Relaxed structures from a DFT study of an adlayer of vtms on Cu(111)

They can include metastable forms and reference structures, such as a clean host or a free molecule. Learned potentials proposed many of the starting structures, and made any amorphous part.

A slab (C5Cu100H12Si), relaxed in rev-vdW-DF2 with the first 50 atoms held:
118
Lattice="12.7551 0 0 -6.3776 11.0463 0 0 0 25" pbc="T T F"
Cu 1.275 0.736 6
Cu 3.826 0.736 6
Cu 6.378 0.736 6
Cu 8.929 0.736 6
Cu 11.48 0.736 6
Cu 0 2.946 6
Cu 2.551 2.946 6
Cu 5.102 2.946 6
Cu 7.653 2.946 6
Cu 10.204 2.946 6
Cu -1.276 5.155 6
Cu 1.275 5.155 6
Cu 3.826 5.155 6
Cu 6.378 5.155 6
Cu 8.929 5.155 6
Cu -2.551 7.364 6
Cu 0 7.364 6
Cu 2.551 7.364 6
Cu 5.102 7.364 6
Cu 7.653 7.364 6
Cu -3.827 9.573 6
Cu -1.276 9.573 6
Cu 1.275 9.573 6
Cu 3.826 9.573 6
Cu 6.378 9.573 6
Cu 0 0 8.083
Cu 2.551 0 8.083
Cu 5.102 0 8.083
Cu 7.653 0 8.083
Cu 10.204 0 8.083
Cu -1.276 2.209 8.083
Cu 1.276 2.209 8.083
Cu 3.826 2.209 8.083
Cu 6.378 2.209 8.083
Cu 8.929 2.209 8.083
Cu -2.551 4.418 8.083
Cu 0 4.418 8.083
Cu 2.551 4.418 8.083
Cu 5.102 4.418 8.083
Cu 7.653 4.418 8.083
Cu -3.827 6.628 8.083
Cu -1.276 6.628 8.083
Cu 1.275 6.628 8.083
Cu 3.826 6.628 8.083
Cu 6.378 6.628 8.083
Cu -5.102 8.837 8.083
Cu -2.551 8.837 8.083
Cu 0 8.837 8.083
Cu 2.551 8.837 8.083
Cu 5.102 8.837 8.083
Cu -0.004 1.474 10.145
Cu 2.547 1.473 10.142
Cu 5.099 1.475 10.149
Cu 10.197 1.474 10.143
Cu -1.282 3.686 10.147
Cu 1.273 3.686 10.145
Cu 3.826 3.685 10.145
Cu 6.374 3.682 10.147
Cu 8.922 3.684 10.149
Cu 2.549 5.893 10.148
Cu 5.101 5.896 10.149
Cu 7.648 5.888 10.139
Cu -3.826 8.106 10.142
Cu 1.27 8.106 10.149
Cu 3.824 8.105 10.146
Cu -2.558 10.312 10.146
Cu 2.546 10.315 10.144
Cu 7.646 1.476 10.15
Cu -2.555 5.894 10.151
Cu -0.004 5.895 10.152
Cu -1.278 8.104 10.151
Cu 6.375 8.124 10.182
Cu -5.131 10.294 10.199
Cu -0.006 10.314 10.15
Cu 5.12 10.297 10.194
Cu 1.267 0.749 12.193
Cu 3.825 0.741 12.199
Cu 6.368 0.743 12.218
Cu 8.914 0.745 12.211
Cu 11.461 0.772 12.192
Cu 7.643 2.95 12.216
Cu -0.006 2.962 12.199
Cu 2.546 2.957 12.196
Cu 5.094 2.951 12.212
Cu 10.191 2.959 12.209
Cu -1.281 5.161 12.216
Cu 1.269 5.16 12.214
Cu 3.818 5.156 12.211
Cu 6.372 5.155 12.206
Cu 8.926 5.152 12.217
Cu 7.681 7.339 12.168
Cu -2.547 7.367 12.217
Cu -0.008 7.369 12.216
Cu 2.53 7.364 12.204
Cu 5.083 7.359 12.188
Cu -3.824 9.574 12.206
Cu -1.283 9.579 12.215
Cu 1.26 9.58 12.215
Cu 3.79 9.585 12.192
Cu 6.365 9.591 12.489
H 5.524 7.706 14.371
C 5.562 8.803 14.445
H 11.549 1.447 14.637
H 1.928 1.592 14.551
H -5.094 8.836 14.677
H 4.601 9.286 14.654
C 6.758 9.466 14.682
H 2.904 0.369 15.399
C 2 0.995 15.477
C 11.655 0.985 15.634
H 10.746 0.394 15.828
Si -5.912 11.009 15.775
H 2.147 1.701 16.311
H 11.679 1.806 16.369
C -5.801 10.278 17.511
H -4.911 9.64 17.622
H 6.07 9.667 17.743
H 0.644 0.036 18.26

A slab (C5Cu100H12Si), relaxed in rev-vdW-DF2 with the first 50 atoms held:
118
Lattice="12.7551 0 0 -6.3776 11.0463 0 0 0 25" pbc="T T F"
Cu 1.275 0.736 6
Cu 3.826 0.736 6
Cu 6.378 0.736 6
Cu 8.929 0.736 6
Cu 11.48 0.736 6
Cu 0 2.946 6
Cu 2.551 2.946 6
Cu 5.102 2.946 6
Cu 7.653 2.946 6
Cu 10.204 2.946 6
Cu -1.276 5.155 6
Cu 1.275 5.155 6
Cu 3.826 5.155 6
Cu 6.378 5.155 6
Cu 8.929 5.155 6
Cu -2.551 7.364 6
Cu 0 7.364 6
Cu 2.551 7.364 6
Cu 5.102 7.364 6
Cu 7.653 7.364 6
Cu -3.827 9.573 6
Cu -1.276 9.573 6
Cu 1.275 9.573 6
Cu 3.826 9.573 6
Cu 6.378 9.573 6
Cu 0 0 8.083
Cu 2.551 0 8.083
Cu 5.102 0 8.083
Cu 7.653 0 8.083
Cu 10.204 0 8.083
Cu -1.276 2.209 8.083
Cu 1.276 2.209 8.083
Cu 3.826 2.209 8.083
Cu 6.378 2.209 8.083
Cu 8.929 2.209 8.083
Cu -2.551 4.418 8.083
Cu 0 4.418 8.083
Cu 2.551 4.418 8.083
Cu 5.102 4.418 8.083
Cu 7.653 4.418 8.083
Cu -3.827 6.628 8.083
Cu -1.276 6.628 8.083
Cu 1.275 6.628 8.083
Cu 3.826 6.628 8.083
Cu 6.378 6.628 8.083
Cu -5.102 8.837 8.083
Cu -2.551 8.837 8.083
Cu 0 8.837 8.083
Cu 2.551 8.837 8.083
Cu 5.102 8.837 8.083
Cu 2.546 1.476 10.146
Cu 5.1 1.478 10.149
Cu 10.196 1.478 10.142
Cu 3.824 3.686 10.145
Cu 6.375 3.686 10.15
Cu 8.926 3.686 10.146
Cu -2.555 5.891 10.144
Cu -0.005 5.893 10.145
Cu 2.551 5.892 10.142
Cu 5.102 5.895 10.148
Cu 7.649 5.894 10.15
Cu -3.834 8.104 10.146
Cu -1.281 8.105 10.147
Cu 1.275 8.104 10.146
Cu 3.826 8.102 10.149
Cu 6.375 8.1 10.147
Cu -2.556 10.311 10.149
Cu 2.547 10.311 10.149
Cu 5.101 10.307 10.139
Cu -0.005 1.496 10.183
Cu 7.647 1.476 10.151
Cu -1.253 3.665 10.199
Cu 1.25 3.67 10.193
Cu -5.108 10.315 10.15
Cu -0.004 10.313 10.152
Cu 1.276 0.732 12.193
Cu 3.831 0.737 12.206
Cu 6.37 0.742 12.216
Cu 8.908 0.738 12.215
Cu 11.432 0.709 12.167
Cu 10.181 2.947 12.205
Cu 2.57 2.957 12.191
Cu 5.102 2.952 12.215
Cu 7.643 2.951 12.216
Cu -1.283 5.166 12.198
Cu 1.279 5.193 12.189
Cu 3.825 5.165 12.207
Cu 6.37 5.161 12.217
Cu 8.914 5.16 12.203
Cu -2.562 7.374 12.199
Cu -0.01 7.381 12.201
Cu 2.549 7.378 12.207
Cu 5.096 7.368 12.213
Cu 7.644 7.37 12.214
Cu -3.834 9.576 12.214
Cu -1.284 9.579 12.216
Cu 1.266 9.579 12.214
Cu 3.813 9.57 12.215
Cu 6.365 9.573 12.205
Cu -0.005 2.963 12.485
H 0.841 1.062 14.369
C 0.803 2.161 14.424
H 1.764 2.642 14.637
H 1.161 5.87 14.629
H -1.974 5.987 14.574
H 11.458 2.195 14.658
C -0.395 2.827 14.657
H 9.827 4.734 15.398
C -2.035 5.373 15.488
C 1.068 5.399 15.624
Si -0.485 4.357 15.767
H 1.984 4.817 15.807
H -2.194 6.059 16.336
H 1.039 6.215 16.365
C -0.573 3.609 17.497
H -1.456 2.962 17.609
H 0.319 3.004 17.714
H -0.641 4.404 18.256

A slab (C5Cu100H12Si), relaxed in rev-vdW-DF2 with the first 50 atoms held:
118
Lattice="12.7551 0 0 -6.3776 11.0463 0 0 0 25" pbc="T T F"
Cu 1.275 0.736 6
Cu 3.826 0.736 6
Cu 6.378 0.736 6
Cu 8.929 0.736 6
Cu 11.48 0.736 6
Cu 0 2.946 6
Cu 2.551 2.946 6
Cu 5.102 2.946 6
Cu 7.653 2.946 6
Cu 10.204 2.946 6
Cu -1.276 5.155 6
Cu 1.275 5.155 6
Cu 3.826 5.155 6
Cu 6.378 5.155 6
Cu 8.929 5.155 6
Cu -2.551 7.364 6
Cu 0 7.364 6
Cu 2.551 7.364 6
Cu 5.102 7.364 6
Cu 7.653 7.364 6
Cu -3.827 9.573 6
Cu -1.276 9.573 6
Cu 1.275 9.573 6
Cu 3.826 9.573 6
Cu 6.378 9.573 6
Cu 0 0 8.083
Cu 2.551 0 8.083
Cu 5.102 0 8.083
Cu 7.653 0 8.083
Cu 10.204 0 8.083
Cu -1.276 2.209 8.083
Cu 1.276 2.209 8.083
Cu 3.826 2.209 8.083
Cu 6.378 2.209 8.083
Cu 8.929 2.209 8.083
Cu -2.551 4.418 8.083
Cu 0 4.418 8.083
Cu 2.551 4.418 8.083
Cu 5.102 4.418 8.083
Cu 7.653 4.418 8.083
Cu -3.827 6.628 8.083
Cu -1.276 6.628 8.083
Cu 1.275 6.628 8.083
Cu 3.826 6.628 8.083
Cu 6.378 6.628 8.083
Cu -5.102 8.837 8.083
Cu -2.551 8.837 8.083
Cu 0 8.837 8.083
Cu 2.551 8.837 8.083
Cu 5.102 8.837 8.083
Cu -0.001 1.476 10.149
Cu 2.549 1.473 10.149
Cu 5.098 1.472 10.149
Cu 7.648 1.473 10.149
Cu 1.274 3.682 10.148
Cu 3.825 3.682 10.144
Cu 6.372 3.683 10.144
Cu 8.925 3.682 10.148
Cu -2.552 5.893 10.147
Cu -0.004 5.895 10.149
Cu 2.55 5.895 10.147
Cu 7.651 5.894 10.146
Cu -3.833 8.103 10.144
Cu -1.277 8.105 10.146
Cu 1.276 8.104 10.149
Cu -5.105 10.309 10.144
Cu -2.553 10.311 10.149
Cu -0.006 10.313 10.148
Cu 2.542 10.313 10.138
Cu 5.103 10.313 10.142
Cu 10.2 1.476 10.15
Cu -1.278 3.684 10.151
Cu 5.097 5.919 10.193
Cu 3.843 8.093 10.185
Cu 6.346 8.09 10.199
Cu 1.27 0.743 12.214
Cu 3.82 0.739 12.216
Cu 6.369 0.74 12.216
Cu 8.917 0.75 12.217
Cu 11.477 0.752 12.214
Cu -0.006 2.95 12.214
Cu 2.542 2.942 12.213
Cu 5.095 2.943 12.21
Cu 7.65 2.942 12.209
Cu 10.199 2.951 12.215
Cu 3.81 5.133 12.191
Cu 6.391 5.136 12.193
Cu -1.281 5.159 12.216
Cu 1.259 5.151 12.204
Cu 8.932 5.156 12.204
Cu -2.552 7.368 12.199
Cu -0.009 7.37 12.213
Cu 2.531 7.366 12.192
Cu 7.65 7.364 12.199
Cu -3.831 9.583 12.2
Cu -1.282 9.578 12.214
Cu 1.266 9.583 12.208
Cu 3.81 9.625 12.168
Cu 6.374 9.594 12.2
Cu 5.103 7.36 12.489
H 3.078 7.612 14.392
C 4.044 7.09 14.461
H -4.014 7.623 14.568
H 7.144 4.934 14.655
H 3.975 6.017 14.672
C 5.224 7.784 14.681
H 5.139 8.883 14.658
H -4.628 9.058 15.422
C -4.508 7.965 15.494
C 6.758 5.244 15.642
H 5.798 4.729 15.804
Si 6.606 7.107 15.782
H -3.821 7.753 16.329
H 7.467 4.871 16.399
C 6.005 7.553 17.514
H 5.863 8.639 17.622
H 5.046 7.064 17.739
H 6.739 7.233 18.269

A slab (C5Cu100H12Si), relaxed in rev-vdW-DF2 with the first 50 atoms held:
118
Lattice="12.7551 0 0 -6.3776 11.0463 0 0 0 25" pbc="T T F"
Cu 1.275 0.736 6
Cu 3.826 0.736 6
Cu 6.378 0.736 6
Cu 8.929 0.736 6
Cu 11.48 0.736 6
Cu 0 2.946 6
Cu 2.551 2.946 6
Cu 5.102 2.946 6
Cu 7.653 2.946 6
Cu 10.204 2.946 6
Cu -1.276 5.155 6
Cu 1.275 5.155 6
Cu 3.826 5.155 6
Cu 6.378 5.155 6
Cu 8.929 5.155 6
Cu -2.551 7.364 6
Cu 0 7.364 6
Cu 2.551 7.364 6
Cu 5.102 7.364 6
Cu 7.653 7.364 6
Cu -3.827 9.573 6
Cu -1.276 9.573 6
Cu 1.275 9.573 6
Cu 3.826 9.573 6
Cu 6.378 9.573 6
Cu 0 0 8.083
Cu 2.551 0 8.083
Cu 5.102 0 8.083
Cu 7.653 0 8.083
Cu 10.204 0 8.083
Cu -1.276 2.209 8.083
Cu 1.276 2.209 8.083
Cu 3.826 2.209 8.083
Cu 6.378 2.209 8.083
Cu 8.929 2.209 8.083
Cu -2.551 4.418 8.083
Cu 0 4.418 8.083
Cu 2.551 4.418 8.083
Cu 5.102 4.418 8.083
Cu 7.653 4.418 8.083
Cu -3.827 6.628 8.083
Cu -1.276 6.628 8.083
Cu 1.275 6.628 8.083
Cu 3.826 6.628 8.083
Cu 6.378 6.628 8.083
Cu -5.102 8.837 8.083
Cu -2.551 8.837 8.083
Cu 0 8.837 8.083
Cu 2.551 8.837 8.083
Cu 5.102 8.837 8.083
Cu 2.546 1.476 10.146
Cu 5.1 1.478 10.149
Cu 10.196 1.478 10.142
Cu 3.824 3.686 10.145
Cu 6.375 3.686 10.15
Cu 8.926 3.686 10.146
Cu -2.555 5.891 10.144
Cu -0.005 5.893 10.145
Cu 2.551 5.892 10.142
Cu 5.102 5.894 10.149
Cu 7.649 5.894 10.15
Cu -3.834 8.104 10.146
Cu -1.281 8.105 10.147
Cu 1.275 8.104 10.146
Cu 3.826 8.102 10.149
Cu 6.375 8.1 10.147
Cu -2.556 10.311 10.149
Cu 2.547 10.311 10.149
Cu 5.101 10.307 10.139
Cu -0.005 1.496 10.183
Cu 7.647 1.476 10.151
Cu -1.254 3.665 10.199
Cu 1.25 3.67 10.193
Cu -5.109 10.315 10.15
Cu -0.004 10.313 10.152
Cu 1.275 0.732 12.193
Cu 3.831 0.737 12.206
Cu 6.37 0.742 12.216
Cu 8.908 0.738 12.215
Cu 11.432 0.709 12.167
Cu 10.181 2.947 12.205
Cu 2.57 2.957 12.192
Cu 5.101 2.952 12.215
Cu 7.643 2.951 12.216
Cu -1.283 5.166 12.198
Cu 1.279 5.193 12.19
Cu 3.825 5.165 12.207
Cu 6.37 5.161 12.217
Cu 8.914 5.16 12.203
Cu -2.563 7.375 12.199
Cu -0.01 7.381 12.201
Cu 2.548 7.377 12.207
Cu 5.096 7.368 12.213
Cu 7.644 7.37 12.214
Cu -3.834 9.576 12.214
Cu -1.284 9.579 12.216
Cu 1.266 9.579 12.214
Cu 3.813 9.57 12.215
Cu 6.365 9.573 12.205
Cu -0.006 2.963 12.485
H 0.834 1.063 14.371
C 0.796 2.162 14.426
H 1.757 2.643 14.64
H 1.156 5.87 14.628
H -1.978 5.991 14.572
H 11.451 2.197 14.656
C -0.402 2.829 14.657
H 9.82 4.742 15.398
C -2.04 5.378 15.487
C 1.061 5.401 15.624
Si -0.492 4.36 15.767
H 1.977 4.819 15.81
H -2.196 6.066 16.334
H 1.031 6.218 16.363
C -0.582 3.612 17.496
H -1.467 2.967 17.608
H 0.309 3.004 17.714
H -0.648 4.407 18.255

A slab (C5Cu100H12Si), relaxed in rev-vdW-DF2 with the first 50 atoms held:
118
Lattice="12.7551 0 0 -6.3776 11.0463 0 0 0 25" pbc="T T F"
Cu 1.275 0.736 6
Cu 3.826 0.736 6
Cu 6.378 0.736 6
Cu 8.929 0.736 6
Cu 11.48 0.736 6
Cu 0 2.946 6
Cu 2.551 2.946 6
Cu 5.102 2.946 6
Cu 7.653 2.946 6
Cu 10.204 2.946 6
Cu -1.276 5.155 6
Cu 1.275 5.155 6
Cu 3.826 5.155 6
Cu 6.378 5.155 6
Cu 8.929 5.155 6
Cu -2.551 7.364 6
Cu 0 7.364 6
Cu 2.551 7.364 6
Cu 5.102 7.364 6
Cu 7.653 7.364 6
Cu -3.827 9.573 6
Cu -1.276 9.573 6
Cu 1.275 9.573 6
Cu 3.826 9.573 6
Cu 6.378 9.573 6
Cu 0 0 8.083
Cu 2.551 0 8.083
Cu 5.102 0 8.083
Cu 7.653 0 8.083
Cu 10.204 0 8.083
Cu -1.276 2.209 8.083
Cu 1.276 2.209 8.083
Cu 3.826 2.209 8.083
Cu 6.378 2.209 8.083
Cu 8.929 2.209 8.083
Cu -2.551 4.418 8.083
Cu 0 4.418 8.083
Cu 2.551 4.418 8.083
Cu 5.102 4.418 8.083
Cu 7.653 4.418 8.083
Cu -3.827 6.628 8.083
Cu -1.276 6.628 8.083
Cu 1.275 6.628 8.083
Cu 3.826 6.628 8.083
Cu 6.378 6.628 8.083
Cu -5.102 8.837 8.083
Cu -2.551 8.837 8.083
Cu 0 8.837 8.083
Cu 2.551 8.837 8.083
Cu 5.102 8.837 8.083
Cu 2.547 1.472 10.147
Cu 5.102 1.473 10.143
Cu 7.648 1.473 10.145
Cu 10.199 1.473 10.149
Cu -1.279 3.685 10.149
Cu 1.269 3.684 10.147
Cu 3.823 3.685 10.145
Cu 8.923 3.685 10.146
Cu -0.007 5.896 10.146
Cu 2.549 5.896 10.144
Cu -3.825 8.103 10.139
Cu -1.276 8.104 10.147
Cu 1.271 8.103 10.15
Cu 3.822 8.101 10.146
Cu 6.369 8.105 10.141
Cu -5.105 10.313 10.149
Cu -2.553 10.31 10.149
Cu -0.003 10.308 10.149
Cu 2.546 10.31 10.15
Cu -0.005 1.475 10.152
Cu 6.375 3.71 10.193
Cu -2.559 5.894 10.15
Cu 5.127 5.881 10.199
Cu 7.63 5.884 10.183
Cu 5.096 10.313 10.151
Cu 1.266 0.742 12.214
Cu 3.814 0.732 12.208
Cu 6.368 0.733 12.208
Cu 8.923 0.734 12.215
Cu 11.471 0.741 12.216
Cu 2.532 2.946 12.201
Cu 5.071 2.924 12.19
Cu 7.653 2.924 12.192
Cu 10.206 2.942 12.206
Cu -0.009 2.95 12.216
Cu -1.281 5.16 12.214
Cu 1.261 5.16 12.199
Cu 3.813 5.156 12.197
Cu 8.932 5.157 12.193
Cu -2.557 7.376 12.205
Cu -0.01 7.369 12.214
Cu 2.539 7.374 12.203
Cu 5.09 7.384 12.205
Cu 7.653 7.42 12.167
Cu -3.83 9.587 12.215
Cu -1.282 9.577 12.213
Cu 1.267 9.577 12.217
Cu 3.816 9.579 12.216
Cu 6.366 9.591 12.215
Cu 6.36 5.152 12.484
C 7.457 4.855 14.424
H 8.431 5.364 14.368
H 4.428 2.704 14.639
H 7.513 3.782 14.64
H 2.76 5.363 14.565
C 6.285 5.567 14.655
H 6.389 6.664 14.653
H 3.362 6.817 15.393
C 3.257 5.724 15.482
C 4.782 3.025 15.635
H 5.742 2.521 15.828
Si 4.912 4.891 15.768
H 2.58 5.515 16.327
H 4.055 2.648 16.372
C 5.513 5.352 17.495
H 5.634 6.441 17.599
H 6.482 4.881 17.718
H 4.788 5.021 18.255

A slab (C10Cu100H24Si2), relaxed in rev-vdW-DF2 with the first 50 atoms held:
136
Lattice="12.7551 0 0 -6.3776 11.0463 0 0 0 25" pbc="T T F"
Cu 1.275 0.736 6
Cu 3.826 0.736 6
Cu 6.378 0.736 6
Cu 8.929 0.736 6
Cu 11.48 0.736 6
Cu 0 2.946 6
Cu 2.551 2.946 6
Cu 5.102 2.946 6
Cu 7.653 2.946 6
Cu 10.204 2.946 6
Cu -1.276 5.155 6
Cu 1.275 5.155 6
Cu 3.826 5.155 6
Cu 6.378 5.155 6
Cu 8.929 5.155 6
Cu -2.551 7.364 6
Cu 0 7.364 6
Cu 2.551 7.364 6
Cu 5.102 7.364 6
Cu 7.653 7.364 6
Cu -3.827 9.573 6
Cu -1.276 9.573 6
Cu 1.275 9.573 6
Cu 3.826 9.573 6
Cu 6.378 9.573 6
Cu 0 0 8.083
Cu 2.551 0 8.083
Cu 5.102 0 8.083
Cu 7.653 0 8.083
Cu 10.204 0 8.083
Cu -1.276 2.209 8.083
Cu 1.276 2.209 8.083
Cu 3.826 2.209 8.083
Cu 6.378 2.209 8.083
Cu 8.929 2.209 8.083
Cu -2.551 4.418 8.083
Cu 0 4.418 8.083
Cu 2.551 4.418 8.083
Cu 5.102 4.418 8.083
Cu 7.653 4.418 8.083
Cu -3.827 6.628 8.083
Cu -1.276 6.628 8.083
Cu 1.275 6.628 8.083
Cu 3.826 6.628 8.083
Cu 6.378 6.628 8.083
Cu -5.102 8.837 8.083
Cu -2.551 8.837 8.083
Cu 0 8.837 8.083
Cu 2.551 8.837 8.083
Cu 5.102 8.837 8.083
Cu -0.004 1.475 10.144
Cu 2.548 1.474 10.145
Cu 5.095 1.471 10.148
Cu 7.648 1.469 10.14
Cu 1.272 3.687 10.139
Cu 3.824 3.684 10.14
Cu 6.365 3.686 10.13
Cu -2.557 5.894 10.141
Cu -0.003 5.897 10.139
Cu 2.549 5.9 10.143
Cu 7.648 5.892 10.141
Cu -3.839 8.105 10.143
Cu -1.277 8.107 10.142
Cu 1.276 8.107 10.146
Cu -5.107 10.309 10.141
Cu -0.009 10.312 10.147
Cu 2.543 10.316 10.132
Cu 5.098 10.319 10.139
Cu 10.196 1.508 10.2
Cu -1.303 3.676 10.191
Cu 8.942 3.669 10.18
Cu 5.091 5.921 10.187
Cu 3.843 8.095 10.185
Cu 6.342 8.089 10.192
Cu -2.556 10.311 10.15
Cu 1.273 0.738 12.205
Cu 3.815 0.738 12.218
Cu 6.358 0.734 12.216
Cu 8.904 0.743 12.207
Cu 11.477 0.756 12.208
Cu 0.019 2.947 12.189
Cu 2.546 2.942 12.207
Cu 5.08 2.943 12.21
Cu 7.604 2.927 12.162
Cu 3.8 5.133 12.187
Cu 6.378 5.135 12.181
Cu -1.267 5.192 12.186
Cu 1.259 5.161 12.196
Cu 8.923 5.167 12.177
Cu -2.557 7.386 12.189
Cu -0.007 7.381 12.212
Cu 2.531 7.371 12.193
Cu 7.638 7.367 12.199
Cu -3.838 9.582 12.207
Cu -1.287 9.581 12.215
Cu 1.261 9.587 12.207
Cu 3.807 9.624 12.163
Cu 6.37 9.59 12.19
Cu 10.216 2.962 12.501
Cu 5.095 7.35 12.495
C 9.845 4.075 14.449
H 8.845 4.521 14.37
H 3.101 7.78 14.393
H 8.68 7.045 14.541
C 3.99 7.136 14.463
H -2.098 4.787 14.633
H 12.247 0.062 14.654
H 9.092 2.117 14.715
C 10.013 2.723 14.711
H 0.708 2.94 14.657
H 6.504 4.548 14.666
H 3.781 6.079 14.66
C 5.251 7.668 14.693
H 5.315 8.765 14.684
C 8.271 7.378 15.511
H -4.424 8.478 15.524
C 11.738 0.273 15.61
C 0.217 3.119 15.63
H 4.418 10.747 15.63
H 0.032 4.201 15.716
C 6.335 4.932 15.688
Si 11.406 2.106 15.824
Si 6.51 6.799 15.797
H 5.33 4.602 15.994
H -3.824 6.993 16.306
H 0.937 2.84 16.416
H 7.062 4.441 16.356
H 6.003 10.95 16.426
C 6.01 7.35 17.533
C 10.711 2.376 17.559
H 6.06 8.445 17.632
H 9.766 1.83 17.702
H 10.515 3.443 17.743
H 4.981 7.037 17.767
H 11.422 2.023 18.323
H 6.682 6.913 18.288

A slab (C10Cu100H24Si2), relaxed in rev-vdW-DF2 with the first 50 atoms held:
136
Lattice="12.7551 0 0 -6.3776 11.0463 0 0 0 25" pbc="T T F"
Cu 1.275 0.736 6
Cu 3.826 0.736 6
Cu 6.378 0.736 6
Cu 8.929 0.736 6
Cu 11.48 0.736 6
Cu 0 2.946 6
Cu 2.551 2.946 6
Cu 5.102 2.946 6
Cu 7.653 2.946 6
Cu 10.204 2.946 6
Cu -1.276 5.155 6
Cu 1.275 5.155 6
Cu 3.826 5.155 6
Cu 6.378 5.155 6
Cu 8.929 5.155 6
Cu -2.551 7.364 6
Cu 0 7.364 6
Cu 2.551 7.364 6
Cu 5.102 7.364 6
Cu 7.653 7.364 6
Cu -3.827 9.573 6
Cu -1.276 9.573 6
Cu 1.275 9.573 6
Cu 3.826 9.573 6
Cu 6.378 9.573 6
Cu 0 0 8.083
Cu 2.551 0 8.083
Cu 5.102 0 8.083
Cu 7.653 0 8.083
Cu 10.204 0 8.083
Cu -1.276 2.209 8.083
Cu 1.276 2.209 8.083
Cu 3.826 2.209 8.083
Cu 6.378 2.209 8.083
Cu 8.929 2.209 8.083
Cu -2.551 4.418 8.083
Cu 0 4.418 8.083
Cu 2.551 4.418 8.083
Cu 5.102 4.418 8.083
Cu 7.653 4.418 8.083
Cu -3.827 6.628 8.083
Cu -1.276 6.628 8.083
Cu 1.275 6.628 8.083
Cu 3.826 6.628 8.083
Cu 6.378 6.628 8.083
Cu -5.102 8.837 8.083
Cu -2.551 8.837 8.083
Cu 0 8.837 8.083
Cu 2.551 8.837 8.083
Cu 5.102 8.837 8.083
Cu -0.005 1.476 10.142
Cu 2.543 1.477 10.138
Cu 5.097 1.48 10.142
Cu 10.199 1.477 10.135
Cu -1.287 3.687 10.142
Cu 1.269 3.689 10.144
Cu 3.824 3.689 10.14
Cu -2.556 5.894 10.139
Cu -0.003 5.896 10.149
Cu 2.545 5.895 10.148
Cu 5.095 5.896 10.14
Cu 7.645 5.889 10.132
Cu -3.827 8.109 10.137
Cu -1.277 8.105 10.145
Cu 1.267 8.105 10.145
Cu 3.819 8.107 10.143
Cu -2.56 10.313 10.143
Cu -0.006 10.316 10.145
Cu 2.543 10.311 10.134
Cu 7.646 1.497 10.18
Cu 6.396 3.668 10.192
Cu 8.896 3.668 10.195
Cu 6.37 8.126 10.179
Cu -5.134 10.296 10.201
Cu 5.119 10.298 10.194
Cu 3.808 0.741 12.188
Cu 6.351 0.732 12.183
Cu 8.945 0.719 12.168
Cu 1.263 0.752 12.194
Cu 11.47 0.772 12.192
Cu -0.006 2.963 12.201
Cu 2.537 2.961 12.199
Cu 5.071 2.962 12.193
Cu 10.199 2.957 12.2
Cu -1.278 5.165 12.197
Cu 1.264 5.163 12.218
Cu 3.809 5.163 12.211
Cu 6.359 5.187 12.185
Cu 8.924 5.166 12.189
Cu -2.549 7.376 12.203
Cu -0.011 7.373 12.215
Cu 2.523 7.367 12.205
Cu 5.073 7.366 12.181
Cu 7.679 7.352 12.159
Cu -3.828 9.577 12.208
Cu -1.288 9.578 12.213
Cu 1.258 9.58 12.209
Cu 3.795 9.579 12.194
Cu 7.646 2.964 12.506
Cu 6.367 9.591 12.505
H 6.603 1.206 14.389
H 5.388 7.755 14.378
C 5.513 8.846 14.448
C 6.823 2.28 14.476
H 2.175 1.424 14.617
H 8.903 1.961 14.643
H -2.518 5.587 14.611
H 11.782 1.496 14.721
C 8.118 2.733 14.682
H 5.957 2.91 14.71
H 7.163 5.99 14.678
H 7.61 8.712 14.673
H 4.593 9.4 14.661
C 6.76 9.412 14.681
H 3.053 0.092 15.402
H -1.785 4.162 15.381
C 2.209 0.79 15.519
C -2.549 4.945 15.508
C 11.871 1.019 15.713
C 7.167 5.524 15.679
Si 8.505 4.211 15.794
Si -5.778 10.916 15.802
H 10.926 0.491 15.923
H 6.16 5.117 15.866
H 2.422 1.444 16.381
H -2.259 5.565 16.372
H 7.351 6.318 16.421
H -0.777 1.821 16.461
C 8.486 3.447 17.521
C -5.707 10.139 17.522
H 9.243 2.653 17.612
H -4.864 9.435 17.605
H 6.123 9.586 17.746
H 7.504 3.006 17.751
H 8.706 4.211 18.284
H -5.575 10.914 18.293
